Computed properties of MgZr8 (P6/mmm)

MgZr8 was derived from ScZr8 (P6/mmm; itself a constructed crystal) by replacing Sc by Mg.

Method
r2SCAN: meta-GGA DFT (our DFT code), gave the structure
HSE06: hybrid DFT (our DFT code), at the r2SCAN geometry
PBEsol: plane-wave DFT (our DFT code), relaxed for itself
MACE-MPA-0: machine-learned potential, relaxed for itself

Computing times, on virtual CPUs of a shared AMD EPYC server
Method | k-points | One run
r2SCAN (our DFT code) | 5×5×11 | 41 s on 1 CPU
r2SCAN (VASP) | 5×5×11 | not given
PBEsol (our DFT code) | 5×5×11 | 23 s on 1 CPU
v2-sregTM (VASP) | 5×5×11 | not given
r2SCAN+SOC (our DFT code) | 5×5×11 | 61 s on 2 CPUs
HSE06 (our DFT code) | 5×5×10 | 38 s on 8 CPUs
MACE-MPA-0 | n/a | under 1 s on 1 CPU
One run is the wall time to compute the 9-atom cell from scratch, at fixed geometry with those k-points, plus any analysis of its bands, orbitals and charges, which differs between methods.

HSE06 tends to make a metal's bands too wide and its moments too large, so a GGA is often nearer to measurement. The density of states is a broadened average over interpolated bands, and can be 20% or more from the value at the Fermi level itself.

Structure
The crystal is hexagonal (P6/mmm). Its primitive cell in extended XYZ format, in Å:
9
Lattice="8.6817 0 0 -4.3408 7.5185 0 0 0 3.133" pbc="T T T"
Mg 0 0 0
Zr 0 5.012 0
Zr 4.341 2.506 0
Zr 2.904 0 1.566
Zr 5.777 0 1.566
Zr 1.452 2.515 1.566
Zr 2.889 5.003 1.566
Zr -1.452 2.515 1.566
Zr -2.889 5.003 1.566

Properties
Property | r2SCAN | HSE06 | PBEsol | MACE-MPA-0
Formation energy (eV/atom) | 0.016 | n/a | 0.011 | 0.047
Volume per atom (Å³) | 22.72 | n/a | 21.89 | 22.89
Bulk modulus (GPa) | n/a | n/a | 93 | 87
Density of states at E_F (states/eV per atom) | 0.84 | 0.70 | 0.92 | n/a
Shear modulus (GPa) | n/a | n/a | 50 | 36
Debye temperature from elasticity (K) | n/a | n/a | 331 | 286
Highest phonon at Γ (cm⁻¹) | n/a | n/a | 232 | 201

It has no band gap in r2SCAN, and the states at the Fermi level are mainly Zr d. It has none in HSE06 either.

Stability
At 0 K, PBEsol finds no imaginary vibration at the zone centre.